Relaxed structures from a DFT study of an O vacancy near the interface of amorphous HfO2 on amorphous In3GaZn2O8

They can include metastable forms and reference structures, such as a clean host or a free molecule. Learned potentials proposed many of the starting structures, and made any amorphous part.

A periodic cell (Ga10Hf40In30O159Zn20), relaxed in r2SCAN:
259
Lattice="11 0 0 0 11 0 0 0 26.6804" pbc="T T T"
O 4.276 5.716 0.33
In 1.704 9.232 0.276
O 5.052 0.036 0.531
O 3.445 8.229 0.736
Ga 0.799 4.073 0.77
In 9.613 1.811 0.961
O 10.5 5.406 0.993
Zn 5.117 1.921 1.115
O 0.36 7.793 1.165
O 6.971 5.274 1.415
Zn 6.857 7.322 1.394
O 8.806 7.339 1.516
O 7.419 9.673 1.486
O 0.565 2.555 1.879
In 9.591 9.339 1.871
In 4.89 9.471 1.923
O 0.698 10.199 1.923
In 1.902 0.928 1.964
O 1.845 4.97 2.123
In 3.626 6.448 2.135
Zn 7.241 0.404 2.348
O 3.567 2.142 2.413
In 8.829 5.331 2.411
O 9.255 0.38 2.513
Ga 0.648 6.443 2.453
O 6.405 2.235 2.612
O 9.14 3.201 2.735
Zn 6.092 4.154 2.733
O 5.365 7.569 2.767
O 3.163 10.391 2.913
Zn 3.017 3.74 3.341
O 2.083 7.285 3.3
O 4.531 4.98 3.5
O 5.818 10.622 3.561
In 1.584 9.227 3.675
Zn 4.328 0.847 3.768
O 10.371 6.047 3.756
In 10.966 3.359 3.909
Zn 7.8 2.415 4.026
O 10.332 9.11 3.997
O 7.516 5.16 4.087
O 0.732 1.302 4.222
In 10.02 0.148 4.561
In 5.815 6.512 4.638
O 7.44 7.959 4.792
O 1.843 3.734 4.928
O 8.057 0.637 4.973
In 9.532 7.526 5.166
In 6.727 9.811 5.277
O 3.591 1.344 5.433
O 9.788 3.685 5.591
O 3.912 6.796 5.695
O 1.947 9.016 5.69
O 7.048 2.989 5.777
Ga 8.023 4.594 5.851
In 1.649 1.633 6.121
In 2.629 5.224 6.222
O 4.818 9.62 6.307
O 6.317 5.472 6.383
O 10.824 0.168 6.533
Ga 3.474 8.348 6.53
Ga 4.236 0.312 6.828
Zn 5.48 3.505 6.885
In 7.604 1.333 7.013
Zn 1.054 9.745 7.136
O 7.53 10.244 7.176
O 5.526 1.454 7.43
O 0.993 5.591 7.395
O 3.788 4.125 7.498
O 8.768 5.253 7.477
In 10.557 4.02 7.639
O 2.646 0.162 7.729
Ga 9.164 7.074 7.742
O 0.923 2.381 7.937
O 9.096 2.316 8.051
Zn 6.432 6.016 8.184
O 2.862 8.123 8.271
In 10.331 0.616 8.556
O 7.577 7.54 8.701
O 6.316 4.03 8.804
Zn 1.462 6.751 8.935
O 0.568 9.859 8.97
In 7.051 9.639 9.081
O 10.394 7.07 9.156
Zn 5.405 1.292 9.424
Zn 2.083 2.03 9.433
In 4.316 4.448 9.544
O 7.293 1.16 9.643
In 2.739 9.829 9.57
O 4.972 10.355 9.601
In 8.039 3.357 9.713
O 9.077 10.041 9.707
O 10.07 4.25 9.775
O 5.283 6.418 9.804
O 3.981 2.432 9.894
O 2.645 5.633 10.188
Ga 10.517 8.793 10.217
O 10.438 1.239 10.509
O 2.332 0.492 10.737
Ga 9.813 5.923 10.705
O 1.314 7.961 10.696
In 7.016 7.05 10.981
O 8.02 5.256 11.129
In 3.754 7.176 11.084
In 8.533 0.563 11.228
O 1.638 2.97 11.21
O 6.673 9.084 11.157
O 9.19 7.658 11.283
In 10.585 3.054 11.617
O 3.554 9.144 11.583
Ga 5.177 10.111 11.585
O 8.471 2.691 11.733
Zn 0.761 0.391 11.826
In 3.583 1.93 11.951
O 4.048 4.087 12.078
In 2.019 4.809 12.088
O 10.859 5.256 12.146
O 10.816 9.694 12.052
O 5.455 0.889 12.216
O 5.396 6.77 12.52
In 1.338 8.339 12.768
Zn 8.035 4.224 12.872
O 8.081 10.703 13.03
O 10.808 1.504 13.145
In 9.132 8.793 13.065
O 2.598 6.596 13.161
Ga 4.974 5.116 13.254
O 2.612 0.998 13.568
O 5.214 9.852 13.66
O 6.39 4.105 13.781
O 1.207 3.929 13.937
O 10.703 7.509 13.857
O 7.726 7.688 14.034
Zn 5.871 8.039 13.985
Hf 6.364 0.429 14.22
Zn 3.378 10.368 14.336
O 9.197 4.574 14.384
Hf 10.959 5.592 14.359
Zn 9.776 0.706 14.674
Hf 1.174 2.033 14.683
O 2.241 8.771 14.652
O 4.306 5.306 14.99
O 5.193 1.934 15.077
Hf 3.128 7.001 15.344
O 8.073 0.443 15.396
O 0.479 10.941 15.372
Zn 8.276 6.731 15.561
O 10.425 2.421 15.661
O 4.892 7.985 15.666
Hf 5.809 3.906 15.76
O 1.473 5.92 15.812
O 2.451 2.387 16.219
O 9.985 5.957 16.233
O 5.845 10.77 16.171
O 3.108 10.724 16.286
O 7.472 2.812 16.366
Hf 9.247 3.866 16.415
O 6.933 5.467 16.367
Hf 1.357 9.743 16.674
Hf 4.331 1.217 16.843
O 7.634 7.96 17.036
Hf 5.802 8.946 17.205
Hf 7.78 0.929 17.322
O 4.651 3.411 17.333
O 2.486 7.836 17.268
O 10.788 8.296 17.369
O 0.127 4.123 17.579
Hf 0.636 6.423 17.643
O 9.47 10.696 17.66
Hf 2.009 3.325 17.907
O 9.227 2.094 18.241
O 8.616 4.664 18.196
O 5.932 1.283 18.311
Hf 7.066 6.029 18.34
Hf 9.033 8.819 18.335
O 5.297 7.4 18.427
O 4.483 9.915 18.527
O 7.215 10.038 18.525
O 1.28 10.682 18.47
O 3.35 1.889 18.672
O 2.173 5.194 18.706
O 0.88 2.149 19.116
Hf 10.473 0.577 19.23
O 5.968 4.824 19.335
Hf 5.228 3.007 19.442
Hf 10.036 3.695 19.426
Hf 3.598 8.165 19.386
O 10.668 5.889 19.491
O 8.326 7.202 19.487
O 1.485 7.737 19.744
O 10.005 9.494 19.994
Hf 5.891 10.712 20.044
Hf 2.488 0.686 20.094
O 6.818 2.441 20.498
Hf 1.513 5.793 20.634
O 3.616 6.58 20.648
O 4.503 1.046 20.73
O 9.809 1.958 20.7
O 8.691 4.516 20.715
O 2.704 9.724 20.745
O 5.065 9.049 20.918
O 0.619 0.197 21.006
O 0.467 4.007 21.032
O 4.273 3.697 21.134
Hf 9.278 6.358 21.14
Hf 0.69 9.086 21.199
O 7.315 10.658 21.402
O 2.278 1.94 21.716
O 0.087 6.991 21.877
Hf 7.483 3.484 21.993
Hf 0.291 2.156 22.088
O 8.015 7.617 22.1
Hf 4.382 5.503 22.216
O 6.396 5.199 22.397
O 2.241 5.645 22.529
Hf 3.891 9.146 22.612
Hf 4.131 2.159 22.655
Hf 8.189 9.527 22.687
O 1.95 8.569 22.832
O 10.208 9.404 22.803
O 4.167 0.049 23.128
O 8.852 5.369 23.068
O 6.173 2.356 23.239
O 8.892 2.609 23.267
O 4.785 7.368 23.275
O 4.018 4.063 23.62
O 0.586 0.685 23.727
O 0.42 3.263 23.818
Hf 7.247 6.582 23.814
Hf 1.327 6.865 23.829
O 7.257 8.641 24.287
O 8.606 10.921 24.262
Hf 9.701 4.221 24.549
O 3.195 1.861 24.577
Hf 7.506 1.705 24.674
Hf 10.498 10.252 24.702
O 6.125 0.183 24.926
O 10.929 5.901 24.935
O 3.749 9.208 24.87
O 5.748 5.804 25.029
O 2.787 6.311 25.037
Hf 4.117 0.136 25.283
Hf 1.148 1.912 25.272
O 0.573 8.499 25.251
O 8.009 3.52 25.459
O 8.412 6.253 25.477
Hf 3.84 4.287 25.596
Hf 4.46 7.373 25.604
Hf 7.282 9.903 26.099
O 10.828 0.58 26.201
O 10.566 3.145 26.205
O 9.282 9.157 26.218
O 5.282 3.103 26.305
O 2.14 3.527 26.305
Zn 6.712 4.634 26.33
Hf 10.005 7.125 26.367
O 2.363 0.294 26.505
O 7.917 0.977 26.639
O 6 8.317 26.595

A periodic cell (Ga10Hf40In30O159Zn20, charge +1, net moment 1 μB), relaxed in r2SCAN:
259
Lattice="11 0 0 0 11 0 0 0 26.6804" pbc="T T T"
O 4.335 5.699 0.32
In 1.72 9.237 0.273
O 5.061 10.983 0.53
Ga 0.828 4.046 0.72
O 3.45 8.219 0.734
In 9.635 1.769 0.948
O 10.491 5.398 0.859
Zn 5.037 1.855 1.075
O 0.321 7.772 1.158
O 6.974 5.301 1.388
Zn 6.91 7.398 1.498
O 7.449 9.609 1.465
In 9.634 9.362 1.812
O 0.556 2.593 1.893
O 0.708 10.172 1.926
O 1.911 4.982 2
In 4.844 9.471 1.957
In 1.855 0.93 2.053
In 3.647 6.457 2.096
O 8.782 7.359 2.132
Zn 7.229 0.388 2.223
In 8.851 5.156 2.245
O 3.544 2.138 2.417
Ga 0.702 6.397 2.388
O 9.249 0.36 2.514
O 6.378 2.235 2.526
Zn 5.929 4.097 2.455
O 9.09 3.122 2.711
O 5.353 7.58 2.8
O 3.137 10.38 2.955
Zn 3.003 3.754 3.331
O 2.086 7.262 3.28
O 4.565 4.97 3.458
O 5.829 10.656 3.527
O 10.524 5.715 3.641
In 1.551 9.187 3.702
Zn 4.315 0.842 3.785
In 10.935 3.407 3.907
Zn 7.725 2.344 3.967
O 10.301 9.065 3.999
O 7.815 5.505 4.145
O 0.716 1.293 4.191
In 9.114 7.316 4.347
In 10.002 0.121 4.577
In 5.758 6.511 4.655
O 1.83 3.779 4.903
O 8.046 0.653 4.984
O 7.281 8.02 5.002
In 6.684 9.922 5.327
O 3.565 1.378 5.429
O 9.754 3.564 5.601
O 7.007 3.042 5.662
O 3.862 6.83 5.686
O 1.928 9.044 5.704
Ga 8.056 4.599 5.778
In 1.616 1.642 6.104
In 2.534 5.29 6.197
O 6.316 5.435 6.337
O 4.779 9.697 6.317
O 10.822 0.214 6.54
Ga 3.469 8.396 6.531
Ga 4.204 0.386 6.861
Zn 5.437 3.611 6.863
In 7.54 1.434 6.994
Zn 1.085 9.807 7.17
O 7.472 10.364 7.226
O 8.881 5.433 7.277
O 0.77 5.737 7.267
O 5.475 1.574 7.432
Ga 10.126 6.794 7.359
O 3.71 4.227 7.474
In 10.465 3.884 7.646
O 2.62 0.208 7.758
O 0.972 2.469 7.902
O 9.041 2.32 8.074
Zn 6.694 6.087 8.089
O 2.818 8.178 8.25
In 10.217 0.566 8.564
O 6.358 4.16 8.731
O 7.458 7.574 8.892
O 0.532 9.894 8.984
Zn 1.533 6.841 9.057
O 10.503 7.125 9.141
In 7.014 9.591 9.086
Zn 5.367 1.31 9.439
Zn 2.083 2.064 9.427
In 4.318 4.54 9.503
In 2.734 9.83 9.638
O 4.976 10.38 9.62
O 7.245 1.306 9.708
O 9.98 4.304 9.723
O 9.022 10.095 9.719
In 7.952 3.391 9.8
O 3.985 2.52 9.887
O 5.16 6.44 9.874
O 2.578 5.641 10.201
Ga 10.48 8.838 10.214
O 10.399 1.285 10.484
O 2.336 0.536 10.731
Ga 9.763 5.952 10.69
O 1.4 8.086 10.723
In 6.936 7.078 10.934
In 8.488 0.612 11.242
O 1.607 2.988 11.197
O 7.982 5.299 11.168
In 3.713 7.187 11.199
O 9.238 7.687 11.244
O 6.711 9.14 11.249
In 10.565 3.084 11.619
O 3.586 9.193 11.644
Ga 5.202 10.145 11.625
Zn 0.74 0.432 11.788
O 8.473 2.737 11.793
In 3.587 1.967 11.953
O 10.794 9.732 12.041
O 4.012 4.109 12.127
In 1.993 4.814 12.099
O 10.828 5.27 12.124
O 5.46 0.927 12.239
O 5.396 6.785 12.581
In 1.311 8.399 12.806
Zn 8.027 4.289 12.906
In 9.097 8.816 13.029
O 10.819 1.525 13.134
O 8.114 10.766 13.062
O 2.573 6.627 13.165
Ga 4.97 5.124 13.284
O 2.618 1.029 13.572
O 5.233 9.892 13.704
O 6.38 4.101 13.803
O 1.185 3.958 13.943
O 10.684 7.537 13.853
Zn 5.887 8.071 13.996
O 7.74 7.729 14.066
Hf 6.38 0.46 14.245
Zn 3.386 10.399 14.332
O 9.186 4.628 14.41
Hf 10.955 5.626 14.366
Zn 9.766 0.718 14.635
Hf 1.168 2.05 14.681
O 2.239 8.796 14.682
O 4.308 5.32 15.025
O 5.197 1.948 15.101
O 8.09 0.439 15.421
Hf 3.146 7.019 15.358
O 0.485 10.97 15.373
O 10.409 2.439 15.646
Zn 8.294 6.739 15.563
O 4.905 8.004 15.679
Hf 5.817 3.913 15.78
O 1.477 5.954 15.811
O 2.454 2.391 16.221
O 5.865 10.786 16.198
O 10.001 5.969 16.26
O 3.12 10.731 16.294
O 7.479 2.814 16.387
Hf 9.25 3.88 16.424
O 6.964 5.461 16.382
Hf 1.361 9.76 16.654
Hf 4.347 1.214 16.852
O 7.653 7.953 17.054
Hf 5.829 8.952 17.208
Hf 7.802 0.927 17.335
O 2.529 7.833 17.294
O 4.654 3.419 17.355
O 10.818 8.299 17.371
O 0.147 4.116 17.585
Hf 0.652 6.423 17.646
O 9.501 10.687 17.666
Hf 2.03 3.316 17.91
O 8.633 4.65 18.227
O 5.951 1.283 18.324
O 9.252 2.081 18.258
Hf 9.059 8.813 18.332
Hf 7.085 6.029 18.351
O 5.321 7.394 18.426
O 4.505 9.908 18.54
O 7.246 10.038 18.534
O 1.306 10.671 18.475
O 3.37 1.879 18.678
O 2.199 5.191 18.704
O 0.9 2.137 19.124
Hf 10.499 0.563 19.232
Hf 3.602 8.146 19.337
Hf 5.25 3.001 19.434
Hf 10.063 3.674 19.428
O 5.995 4.822 19.362
O 10.69 5.866 19.504
O 8.361 7.19 19.496
O 1.488 7.714 19.732
O 10.027 9.479 20.003
Hf 5.93 10.709 20.049
Hf 2.522 0.653 20.08
O 6.837 2.423 20.506
Hf 1.542 5.768 20.618
O 3.638 6.589 20.647
O 4.531 1.03 20.734
O 9.837 1.935 20.714
O 2.741 9.687 20.729
O 8.743 4.49 20.758
O 5.127 9.048 20.929
O 0.658 0.173 21.008
O 0.51 3.981 21.035
O 4.289 3.674 21.128
Hf 9.311 6.341 21.135
Hf 0.718 9.063 21.181
O 7.363 10.669 21.407
O 2.319 1.905 21.715
O 0.122 6.966 21.882
Hf 7.505 3.453 21.993
Hf 0.342 2.128 22.066
O 8.04 7.593 22.105
Hf 4.426 5.476 22.179
O 6.434 5.177 22.388
O 2.291 5.602 22.511
Hf 4.163 2.131 22.644
Hf 3.935 9.118 22.577
Hf 8.21 9.507 22.672
O 1.982 8.554 22.819
O 10.225 9.377 22.803
O 4.205 0.014 23.125
O 8.873 5.352 23.119
O 6.206 2.331 23.264
O 8.91 2.574 23.289
O 4.806 7.34 23.277
O 4.061 4.04 23.607
O 0.619 0.632 23.736
O 0.46 3.208 23.813
Hf 7.281 6.562 23.811
Hf 1.403 6.841 23.774
O 7.266 8.622 24.278
O 8.623 10.882 24.287
Hf 9.748 4.139 24.518
O 3.227 1.824 24.566
Hf 7.524 1.677 24.692
Hf 10.52 10.219 24.685
O 10.967 5.874 24.84
O 6.143 0.155 24.94
O 3.763 9.172 24.871
O 5.783 5.774 25.003
O 2.821 6.268 25.043
O 0.605 8.458 25.241
Hf 4.135 0.094 25.264
Hf 1.195 1.847 25.277
O 8.064 3.485 25.501
O 8.433 6.311 25.543
Hf 3.86 4.278 25.573
Hf 4.499 7.348 25.584
Hf 7.294 9.84 26.077
O 10.848 0.519 26.215
O 10.607 3.086 26.192
Hf 10.133 7.076 26.24
O 9.303 9.072 26.249
O 5.301 3.108 26.335
O 2.169 3.489 26.271
Zn 6.743 4.635 26.287
O 2.385 0.283 26.513
O 6.038 8.251 26.604
O 7.923 0.924 26.669

A periodic cell (Ga10Hf40In30O159Zn20, charge +2), relaxed in r2SCAN:
259
Lattice="11 0 0 0 11 0 0 0 26.6804" pbc="T T T"
O 7.923 0.922 0.056
O 4.315 5.696 0.336
In 1.683 9.228 0.341
O 5.024 0.044 0.618
Ga 0.825 4.03 0.751
O 10.48 5.381 0.842
O 3.434 8.226 0.769
In 9.661 1.736 1.004
Zn 5.05 1.953 1.129
O 0.294 7.756 1.202
O 6.96 5.327 1.369
Zn 6.904 7.412 1.54
O 7.452 9.588 1.477
O 0.574 2.569 1.935
In 9.625 9.32 1.892
O 1.894 4.999 2.02
In 4.816 9.5 2.005
O 0.707 10.139 2.042
In 1.87 0.897 2.097
In 3.63 6.461 2.116
Zn 7.207 0.411 2.159
In 8.847 5.144 2.207
O 8.766 7.36 2.24
O 3.527 2.149 2.431
Ga 0.691 6.403 2.446
O 9.231 0.324 2.576
O 6.356 2.307 2.608
Zn 6.071 4.234 2.72
O 9.109 3.107 2.757
O 5.321 7.607 2.812
O 3.136 10.379 3.083
Zn 3.002 3.756 3.347
O 2.071 7.257 3.368
O 5.863 10.696 3.548
O 4.514 5.028 3.56
O 10.479 5.671 3.63
Zn 4.369 0.907 3.783
In 10.944 3.414 3.941
In 1.567 9.178 3.866
Zn 7.733 2.296 4.006
O 7.595 5.377 3.996
O 10.318 9.017 4.16
O 0.696 1.293 4.283
In 9.098 7.248 4.447
In 10 0.097 4.622
In 5.726 6.611 4.687
O 1.83 3.797 4.924
O 7.259 8.073 4.989
O 8.083 0.68 5.1
O 3.619 1.482 5.418
In 6.692 9.978 5.367
O 7.117 3.055 5.734
O 9.755 3.635 5.655
Ga 8.068 4.676 5.674
O 3.917 6.952 5.843
O 1.862 9.16 5.939
In 1.644 1.551 6.164
In 2.683 5.279 6.157
O 6.376 5.469 6.327
O 9.135 6.158 6.327
O 4.767 9.774 6.391
O 10.757 0.191 6.647
Ga 3.431 8.506 6.679
Ga 4.306 0.522 6.832
Zn 5.536 3.57 6.829
In 7.716 1.495 7.136
Zn 0.459 9.422 7.225
O 7.46 10.402 7.285
O 3.845 4.204 7.449
O 1.082 5.683 7.376
O 5.618 1.607 7.457
In 10.641 4.166 7.496
O 2.759 0.534 7.804
O 0.918 2.509 7.927
Ga 9.168 6.916 7.987
Zn 6.385 6.122 8.065
O 9.163 2.646 8.206
O 10.499 8.093 8.253
O 2.993 8.221 8.512
In 10.469 0.882 8.641
O 6.416 4.146 8.738
O 7.574 7.532 8.673
Zn 1.391 6.835 8.879
O 9.707 5.41 9.081
In 7.084 9.619 9.12
O 0.696 10.137 9.142
Zn 2.147 2.192 9.425
In 2.788 10.176 9.448
Zn 5.462 1.389 9.455
In 4.372 4.488 9.48
O 7.339 1.405 9.688
O 5.408 6.38 9.72
O 9.045 10.229 9.73
O 4.937 10.493 9.666
O 4.037 2.529 9.932
In 8.023 3.518 9.851
O 2.743 5.769 10.111
Ga 10.461 8.971 10.073
O 10.457 1.387 10.619
O 0.58 7.393 10.608
In 3.909 7.43 10.567
O 2.389 0.668 10.822
Ga 9.96 6.166 10.851
O 6.392 8.957 11.037
O 1.541 3.127 11.082
In 6.996 6.984 11.086
O 9.044 7.79 11.079
O 8.125 5.279 11.223
In 8.54 0.702 11.265
O 3.25 9.113 11.482
Ga 5.05 10.145 11.61
Zn 0.786 0.356 11.799
O 8.574 2.794 11.815
In 2.025 4.917 11.928
O 10.898 9.63 11.949
In 3.602 2.009 12.017
In 10.684 2.999 12.084
O 3.984 4.108 12.108
O 10.819 5.162 12.115
O 5.446 0.908 12.231
O 5.21 6.797 12.434
In 1.333 8.256 12.681
O 7.977 10.619 12.922
Zn 8.057 4.312 12.958
In 9.121 8.801 12.984
Ga 4.922 5.154 13.245
O 10.798 1.261 13.254
O 2.174 6.425 13.374
O 2.637 1.003 13.604
O 5.117 9.816 13.569
O 6.363 4.154 13.737
O 1.07 3.748 13.84
O 10.607 7.484 13.762
O 7.677 7.587 13.854
Zn 5.815 8.009 13.929
Hf 6.336 0.377 14.206
O 9.311 4.533 14.38
Hf 0.082 5.604 14.357
Zn 3.32 10.334 14.367
O 2.237 8.717 14.608
Hf 1.19 1.914 14.777
Zn 9.803 0.593 14.852
O 4.309 5.309 14.994
O 5.232 1.921 15.054
O 8.049 0.343 15.377
Hf 3.096 6.972 15.371
O 0.527 10.891 15.45
Zn 8.299 6.741 15.472
O 4.889 7.962 15.632
O 10.415 2.341 15.729
Hf 5.843 3.89 15.732
O 1.514 5.785 15.887
O 5.786 10.711 16.112
O 2.49 2.401 16.229
O 10.026 5.969 16.202
O 7.516 2.775 16.327
O 7.016 5.424 16.323
O 3.1 10.718 16.313
Hf 9.277 3.866 16.399
Hf 4.355 1.21 16.829
Hf 1.391 9.684 16.755
O 7.665 7.937 16.98
O 2.481 7.8 17.249
Hf 5.813 8.903 17.175
Hf 7.808 0.913 17.319
O 4.722 3.377 17.318
O 10.805 8.261 17.393
O 0.122 4.087 17.597
Hf 0.626 6.377 17.659
O 9.503 10.672 17.653
Hf 2.006 3.299 17.93
O 8.645 4.629 18.195
O 5.96 1.243 18.291
O 9.205 2.04 18.309
Hf 7.101 5.993 18.312
Hf 9.04 8.793 18.326
O 5.324 7.353 18.397
O 4.513 9.861 18.525
O 7.231 10.007 18.487
O 1.301 10.63 18.523
O 3.375 1.874 18.674
O 2.189 5.152 18.72
O 0.883 2.103 19.123
Hf 10.475 0.536 19.266
O 6.013 4.789 19.324
Hf 5.267 2.977 19.436
Hf 10.043 3.648 19.444
Hf 3.662 8.118 19.423
O 10.689 5.852 19.508
O 8.349 7.167 19.473
O 1.536 7.701 19.755
O 10.023 9.459 19.996
Hf 5.916 10.666 20.027
Hf 2.518 0.647 20.095
O 6.842 2.392 20.51
Hf 1.545 5.748 20.634
O 3.663 6.514 20.65
O 4.532 0.987 20.728
O 9.829 1.921 20.744
O 8.716 4.48 20.742
O 2.742 9.692 20.762
O 5.094 8.991 20.913
O 0.647 0.16 21.029
O 0.5 3.961 21.039
O 4.326 3.642 21.144
Hf 9.304 6.325 21.139
Hf 0.723 9.05 21.193
O 7.344 10.599 21.385
O 2.321 1.891 21.728
O 0.122 6.956 21.877
Hf 7.513 3.42 22.008
Hf 0.342 2.113 22.097
O 8.042 7.575 22.11
Hf 4.431 5.443 22.218
O 6.439 5.144 22.409
O 2.288 5.584 22.522
Hf 3.929 9.119 22.62
Hf 4.17 2.099 22.668
Hf 8.209 9.488 22.689
O 1.981 8.549 22.837
O 10.223 9.363 22.818
O 8.883 5.321 23.112
O 4.241 0.007 23.157
O 6.212 2.299 23.28
O 8.905 2.553 23.321
O 4.792 7.332 23.283
O 4.046 4.003 23.628
O 0.607 0.616 23.764
O 0.457 3.189 23.841
Hf 7.291 6.535 23.826
Hf 1.408 6.828 23.786
O 7.271 8.595 24.287
O 8.614 10.863 24.322
Hf 9.743 4.127 24.546
O 3.208 1.783 24.59
Hf 7.512 1.67 24.738
Hf 10.517 10.196 24.711
O 10.978 5.854 24.838
O 3.771 9.171 24.892
O 6.145 0.137 25.013
O 5.78 5.771 25.013
O 2.824 6.254 25.047
Hf 4.138 0.088 25.328
Hf 1.189 1.824 25.31
O 0.615 8.439 25.268
O 8.053 3.483 25.523
O 8.458 6.296 25.531
Hf 3.843 4.272 25.593
Hf 4.499 7.343 25.607
Hf 7.32 9.8 26.093
O 10.604 3.054 26.224
Hf 10.152 7.057 26.239
O 10.85 0.48 26.254
O 5.296 3.079 26.293
O 2.164 3.472 26.3
Zn 6.701 4.603 26.315
O 9.314 9.043 26.275
O 2.373 0.257 26.569
O 6.034 8.249 26.614
